Relaxed structures from a DFT study of cyclo[C(C(CH2)(CH3))CHCHC(CH3)CHCH] adsorbed on Ru(0001)

They can include metastable forms and reference structures, such as a clean host or a free molecule. Learned potentials proposed many of the starting structures, and made any amorphous part.

A slab (C10H12Ru100), relaxed in rev-vdW-DF2 with the first 50 atoms held:
122
Lattice="13.5531 0 0 -6.7765 11.7373 0 0 0 22.5" pbc="T T F"
Ru 0 1.565 6
Ru 2.711 1.565 6
Ru 5.421 1.565 6
Ru 8.132 1.565 6
Ru 10.842 1.565 6
Ru -1.355 3.912 6
Ru 1.355 3.912 6
Ru 4.066 3.912 6
Ru 6.777 3.912 6
Ru 9.487 3.912 6
Ru -2.711 6.26 6
Ru 0 6.26 6
Ru 2.711 6.26 6
Ru 5.421 6.26 6
Ru 8.132 6.26 6
Ru -4.066 8.607 6
Ru -1.355 8.607 6
Ru 1.355 8.607 6
Ru 4.066 8.607 6
Ru 6.776 8.607 6
Ru -5.421 10.955 6
Ru -2.711 10.955 6
Ru 0 10.955 6
Ru 2.711 10.955 6
Ru 5.421 10.955 6
Ru 1.355 0.782 8.138
Ru 4.066 0.782 8.138
Ru 6.777 0.782 8.138
Ru 9.487 0.782 8.138
Ru 12.198 0.782 8.138
Ru 0 3.13 8.138
Ru 2.711 3.13 8.138
Ru 5.421 3.13 8.138
Ru 8.132 3.13 8.138
Ru 10.843 3.13 8.138
Ru -1.355 5.477 8.138
Ru 1.355 5.477 8.138
Ru 4.066 5.477 8.138
Ru 6.777 5.477 8.138
Ru 9.487 5.477 8.138
Ru -2.711 7.825 8.138
Ru 0 7.825 8.138
Ru 2.711 7.825 8.138
Ru 5.421 7.825 8.138
Ru 8.132 7.825 8.138
Ru -4.066 10.172 8.138
Ru -1.355 10.172 8.138
Ru 1.355 10.172 8.138
Ru 4.066 10.172 8.138
Ru 6.777 10.172 8.138
Ru 10.844 1.564 10.245
Ru 0.003 1.569 10.272
Ru 2.713 1.562 10.275
Ru 5.418 1.564 10.275
Ru 8.124 1.573 10.267
Ru -1.355 3.907 10.275
Ru 1.357 3.915 10.287
Ru 4.066 3.912 10.275
Ru 6.773 3.915 10.282
Ru 9.485 3.913 10.276
Ru -2.713 6.261 10.267
Ru -0.003 6.26 10.28
Ru 2.71 6.26 10.286
Ru 5.422 6.258 10.277
Ru 8.135 6.259 10.277
Ru -4.064 8.606 10.271
Ru -1.359 8.608 10.271
Ru 1.351 8.605 10.277
Ru 4.065 8.609 10.274
Ru 6.773 8.609 10.273
Ru -5.422 10.95 10.272
Ru -2.708 10.95 10.278
Ru -0.008 10.952 10.275
Ru 2.707 10.957 10.266
Ru 5.417 10.954 10.274
Ru 1.395 0.769 12.33
Ru 4.066 0.779 12.342
Ru 6.731 0.781 12.329
Ru 9.44 0.788 12.34
Ru 2.71 3.122 12.341
Ru 5.425 3.125 12.34
Ru 8.084 3.154 12.348
Ru -1.347 5.505 12.331
Ru 1.351 5.483 12.34
Ru 4.074 5.467 12.341
Ru 6.778 5.481 12.342
Ru 9.477 5.512 12.334
Ru -2.709 7.827 12.341
Ru -0.028 7.804 12.339
Ru 5.457 7.795 12.332
Ru 8.133 7.823 12.34
Ru 6.821 10.148 12.329
Ru -4.068 10.169 12.342
Ru -1.358 10.169 12.342
Ru 12.242 0.771 12.367
Ru 0.046 3.148 12.35
Ru 10.841 3.159 12.391
Ru 2.7 7.798 12.354
Ru 4.068 10.131 12.427
Ru 1.319 10.151 12.352
C 2.801 9.584 14.208
C 9.624 2.26 14.429
H 1.811 10.092 14.392
C 10.806 0.045 14.474
C 9.572 0.814 14.47
C 12.066 0.772 14.522
C 12.071 2.212 14.463
C 10.859 3 14.546
H 2.752 8.558 14.621
C 4.018 10.319 14.562
H 8.702 2.79 14.72
H -0.546 2.715 14.752
H 12.95 0.28 14.93
H 8.675 0.363 14.902
H -1.779 4.896 15.066
H 9.992 4.917 15.067
H 5.032 8.523 15.195
H 6.088 9.942 15.16
C 10.876 4.302 15.308
C 5.064 9.607 15.387
H 10.875 4.11 16.397
H 4.881 9.773 16.465

A slab (C10H12Ru100), relaxed in rev-vdW-DF2 with the first 50 atoms held:
122
Lattice="13.5531 0 0 -6.7765 11.7373 0 0 0 22.5" pbc="T T F"
Ru 0 1.565 6
Ru 2.711 1.565 6
Ru 5.421 1.565 6
Ru 8.132 1.565 6
Ru 10.842 1.565 6
Ru -1.355 3.912 6
Ru 1.355 3.912 6
Ru 4.066 3.912 6
Ru 6.777 3.912 6
Ru 9.487 3.912 6
Ru -2.711 6.26 6
Ru 0 6.26 6
Ru 2.711 6.26 6
Ru 5.421 6.26 6
Ru 8.132 6.26 6
Ru -4.066 8.607 6
Ru -1.355 8.607 6
Ru 1.355 8.607 6
Ru 4.066 8.607 6
Ru 6.776 8.607 6
Ru -5.421 10.955 6
Ru -2.711 10.955 6
Ru 0 10.955 6
Ru 2.711 10.955 6
Ru 5.421 10.955 6
Ru 1.355 0.782 8.138
Ru 4.066 0.782 8.138
Ru 6.777 0.782 8.138
Ru 9.487 0.782 8.138
Ru 12.198 0.782 8.138
Ru 0 3.13 8.138
Ru 2.711 3.13 8.138
Ru 5.421 3.13 8.138
Ru 8.132 3.13 8.138
Ru 10.843 3.13 8.138
Ru -1.355 5.477 8.138
Ru 1.355 5.477 8.138
Ru 4.066 5.477 8.138
Ru 6.777 5.477 8.138
Ru 9.487 5.477 8.138
Ru -2.711 7.825 8.138
Ru 0 7.825 8.138
Ru 2.711 7.825 8.138
Ru 5.421 7.825 8.138
Ru 8.132 7.825 8.138
Ru -4.066 10.172 8.138
Ru -1.355 10.172 8.138
Ru 1.355 10.172 8.138
Ru 4.066 10.172 8.138
Ru 6.777 10.172 8.138
Ru 4.059 3.903 10.249
Ru 4.06 8.618 10.244
Ru -0.003 1.566 10.273
Ru 2.708 1.562 10.275
Ru 5.422 1.569 10.271
Ru 8.138 1.564 10.28
Ru 10.846 1.567 10.271
Ru -1.355 3.91 10.273
Ru 1.351 3.91 10.273
Ru 6.783 3.903 10.264
Ru 9.49 3.911 10.274
Ru -2.707 6.258 10.276
Ru -0.003 6.26 10.272
Ru 2.708 6.268 10.273
Ru 5.427 6.267 10.277
Ru 8.133 6.262 10.269
Ru -4.062 8.61 10.279
Ru -1.352 8.607 10.27
Ru 1.345 8.61 10.277
Ru 6.772 8.604 10.271
Ru -5.423 10.955 10.277
Ru -2.71 10.954 10.275
Ru 0.002 10.956 10.28
Ru 2.715 10.958 10.281
Ru 5.417 10.955 10.278
Ru 1.356 0.785 12.341
Ru 4.058 0.754 12.328
Ru 6.789 0.76 12.331
Ru 9.493 0.779 12.339
Ru 12.201 0.787 12.34
Ru 0.009 3.129 12.339
Ru 2.668 3.104 12.339
Ru 8.184 3.108 12.348
Ru 10.843 3.132 12.342
Ru -1.35 5.469 12.342
Ru 1.318 5.485 12.326
Ru 4.024 5.458 12.346
Ru 9.534 5.494 12.329
Ru -2.706 7.828 12.339
Ru 0 7.825 12.336
Ru 2.672 7.832 12.35
Ru 8.181 7.845 12.324
Ru -4.067 10.178 12.34
Ru -1.352 10.167 12.338
Ru 1.33 10.192 12.338
Ru 6.812 10.195 12.331
Ru 5.418 3.104 12.391
Ru 6.838 5.475 12.398
Ru 5.435 7.852 12.433
Ru 4.064 10.199 12.364
C 4.124 8.47 14.158
H 3.139 7.954 14.37
C 5.576 3.369 14.539
C 4.317 4.069 14.454
C 6.762 4.214 14.467
C 4.21 5.51 14.48
C 5.417 6.327 14.493
H 4.049 9.514 14.538
C 6.698 5.643 14.562
C 5.356 7.784 14.568
H 7.716 3.742 14.749
H 3.418 3.509 14.751
H 3.296 5.928 14.908
H 7.57 6.178 14.937
H 6.55 1.508 15.084
H 4.773 1.456 15.167
H 7.396 8.235 15.214
H 6.307 9.626 15.159
C 5.653 2.093 15.346
C 6.359 8.552 15.396
H 5.699 2.325 16.427
H 6.144 8.425 16.473

A slab (C10H12Ru100), relaxed in rev-vdW-DF2 with the first 50 atoms held:
122
Lattice="13.5531 0 0 -6.7765 11.7373 0 0 0 22.5" pbc="T T F"
Ru 0 1.565 6
Ru 2.711 1.565 6
Ru 5.421 1.565 6
Ru 8.132 1.565 6
Ru 10.842 1.565 6
Ru -1.355 3.912 6
Ru 1.355 3.912 6
Ru 4.066 3.912 6
Ru 6.777 3.912 6
Ru 9.487 3.912 6
Ru -2.711 6.26 6
Ru 0 6.26 6
Ru 2.711 6.26 6
Ru 5.421 6.26 6
Ru 8.132 6.26 6
Ru -4.066 8.607 6
Ru -1.355 8.607 6
Ru 1.355 8.607 6
Ru 4.066 8.607 6
Ru 6.776 8.607 6
Ru -5.421 10.955 6
Ru -2.711 10.955 6
Ru 0 10.955 6
Ru 2.711 10.955 6
Ru 5.421 10.955 6
Ru 1.355 0.782 8.138
Ru 4.066 0.782 8.138
Ru 6.777 0.782 8.138
Ru 9.487 0.782 8.138
Ru 12.198 0.782 8.138
Ru 0 3.13 8.138
Ru 2.711 3.13 8.138
Ru 5.421 3.13 8.138
Ru 8.132 3.13 8.138
Ru 10.843 3.13 8.138
Ru -1.355 5.477 8.138
Ru 1.355 5.477 8.138
Ru 4.066 5.477 8.138
Ru 6.777 5.477 8.138
Ru 9.487 5.477 8.138
Ru -2.711 7.825 8.138
Ru 0 7.825 8.138
Ru 2.711 7.825 8.138
Ru 5.421 7.825 8.138
Ru 8.132 7.825 8.138
Ru -4.066 10.172 8.138
Ru -1.355 10.172 8.138
Ru 1.355 10.172 8.138
Ru 4.066 10.172 8.138
Ru 6.777 10.172 8.138
Ru 10.838 1.568 10.246
Ru 0.016 1.571 10.272
Ru 2.712 1.561 10.277
Ru 5.423 1.562 10.281
Ru 8.139 1.56 10.278
Ru -1.362 3.909 10.277
Ru 1.352 3.914 10.279
Ru 4.065 3.91 10.284
Ru 6.78 3.91 10.28
Ru 9.488 3.906 10.272
Ru -2.712 6.261 10.271
Ru -0.001 6.257 10.265
Ru 2.715 6.261 10.279
Ru 5.424 6.256 10.272
Ru 8.128 6.261 10.269
Ru -4.068 8.604 10.279
Ru -1.363 8.602 10.271
Ru 1.351 8.612 10.277
Ru 4.068 8.594 10.262
Ru 6.77 8.599 10.282
Ru -5.418 10.952 10.281
Ru -2.713 10.951 10.274
Ru -0.004 10.959 10.275
Ru 2.694 10.97 10.265
Ru 5.432 10.961 10.258
Ru 1.364 0.782 12.339
Ru 4.074 0.778 12.342
Ru 6.768 0.776 12.336
Ru 12.218 0.821 12.338
Ru 0.021 3.147 12.335
Ru 2.705 3.125 12.339
Ru 5.428 3.121 12.339
Ru 8.117 3.136 12.338
Ru 10.833 3.16 12.335
Ru 4.072 5.428 12.335
Ru -1.357 5.469 12.336
Ru 1.329 5.46 12.333
Ru 6.811 5.455 12.336
Ru 9.488 5.479 12.338
Ru -2.717 7.819 12.341
Ru -0.046 7.802 12.326
Ru 8.149 7.811 12.34
Ru -4.066 10.17 12.341
Ru -1.359 10.165 12.336
Ru 1.293 10.16 12.343
Ru 4.109 10.167 12.331
Ru 6.817 10.188 12.325
Ru 2.679 7.812 12.385
Ru 5.429 7.812 12.436
Ru 9.506 0.776 12.493
H 11.914 0.791 14.283
C 10.803 1.062 14.255
C 2.533 9.256 14.38
C 3.532 10.319 14.422
C 2.894 7.869 14.55
C 4.913 9.905 14.452
C 9.863 0.004 14.553
C 5.29 8.497 14.586
H 1.497 9.52 14.645
C 4.291 7.487 14.653
H 10.676 2.01 14.793
H 4.036 5.323 14.815
H 5.671 10.631 14.763
H 2.156 7.193 14.99
H 6.267 8.284 15.027
H 5.667 5.916 15.243
C 4.597 6.157 15.287
H 1.059 11.475 15.344
C 8.756 0.305 15.543
H 8.49 1.371 15.51
H 4.278 6.179 16.345
H 9.096 0.058 16.566

A slab (C10H12Ru100), relaxed in rev-vdW-DF2 with the first 50 atoms held:
122
Lattice="13.5531 0 0 -6.7765 11.7373 0 0 0 22.5" pbc="T T F"
Ru 0 1.565 6
Ru 2.711 1.565 6
Ru 5.421 1.565 6
Ru 8.132 1.565 6
Ru 10.842 1.565 6
Ru -1.355 3.912 6
Ru 1.355 3.912 6
Ru 4.066 3.912 6
Ru 6.777 3.912 6
Ru 9.487 3.912 6
Ru -2.711 6.26 6
Ru 0 6.26 6
Ru 2.711 6.26 6
Ru 5.421 6.26 6
Ru 8.132 6.26 6
Ru -4.066 8.607 6
Ru -1.355 8.607 6
Ru 1.355 8.607 6
Ru 4.066 8.607 6
Ru 6.776 8.607 6
Ru -5.421 10.955 6
Ru -2.711 10.955 6
Ru 0 10.955 6
Ru 2.711 10.955 6
Ru 5.421 10.955 6
Ru 1.355 0.782 8.138
Ru 4.066 0.782 8.138
Ru 6.777 0.782 8.138
Ru 9.487 0.782 8.138
Ru 12.198 0.782 8.138
Ru 0 3.13 8.138
Ru 2.711 3.13 8.138
Ru 5.421 3.13 8.138
Ru 8.132 3.13 8.138
Ru 10.843 3.13 8.138
Ru -1.355 5.477 8.138
Ru 1.355 5.477 8.138
Ru 4.066 5.477 8.138
Ru 6.777 5.477 8.138
Ru 9.487 5.477 8.138
Ru -2.711 7.825 8.138
Ru 0 7.825 8.138
Ru 2.711 7.825 8.138
Ru 5.421 7.825 8.138
Ru 8.132 7.825 8.138
Ru -4.066 10.172 8.138
Ru -1.355 10.172 8.138
Ru 1.355 10.172 8.138
Ru 4.066 10.172 8.138
Ru 6.777 10.172 8.138
Ru -5.418 10.964 10.243
Ru 0.003 1.565 10.279
Ru 2.704 1.565 10.281
Ru 5.419 1.565 10.28
Ru 8.131 1.564 10.275
Ru 10.844 1.565 10.276
Ru -1.354 3.913 10.274
Ru 1.35 3.914 10.271
Ru 4.059 3.912 10.279
Ru 6.775 3.917 10.271
Ru 9.489 3.909 10.275
Ru 5.413 6.249 10.264
Ru 8.139 6.25 10.251
Ru -2.708 6.257 10.274
Ru -0.002 6.257 10.274
Ru 2.706 6.258 10.275
Ru -4.065 8.614 10.274
Ru -1.353 8.606 10.273
Ru 1.351 8.606 10.276
Ru 4.062 8.61 10.268
Ru 6.769 8.616 10.276
Ru -2.702 10.957 10.277
Ru -0.003 10.953 10.271
Ru 2.706 10.958 10.279
Ru 5.424 10.952 10.272
Ru 4.09 0.8 12.338
Ru 6.776 0.775 12.337
Ru 9.49 0.786 12.341
Ru 12.164 0.805 12.332
Ru -0.002 3.135 12.34
Ru 2.707 3.123 12.338
Ru 5.411 3.103 12.331
Ru 8.143 3.099 12.327
Ru 10.845 3.129 12.342
Ru 9.533 5.447 12.342
Ru -1.364 5.477 12.342
Ru 1.357 5.477 12.341
Ru 4.014 5.457 12.348
Ru -2.672 7.83 12.327
Ru -0.001 7.816 12.343
Ru 2.667 7.842 12.328
Ru 8.173 7.804 12.343
Ru -1.353 10.169 12.337
Ru 1.353 10.175 12.339
Ru 4.019 10.193 12.324
Ru 1.353 0.807 12.363
Ru 6.781 5.445 12.393
Ru 5.366 7.819 12.389
Ru -4.024 10.176 12.351
Ru 6.764 10.197 12.436
C -5.484 10.785 14.165
C 7.906 6.377 14.449
H -4.496 10.27 14.365
C 6.651 5.671 14.544
C 5.462 6.507 14.465
C 8.005 7.819 14.479
C 6.795 8.628 14.491
H 1.365 0.087 14.554
C 5.517 7.938 14.554
C 6.844 10.087 14.571
H 8.81 5.82 14.74
H 4.509 6.03 14.744
H -4.636 8.242 14.906
H 4.642 8.466 14.935
H 5.684 3.803 15.074
H 7.462 3.754 15.147
H 12.662 0.179 15.192
H 4.799 10.521 15.213
C 6.582 4.388 15.338
C 5.835 10.837 15.408
H 6.54 4.609 16.421
H 6.044 10.69 16.484
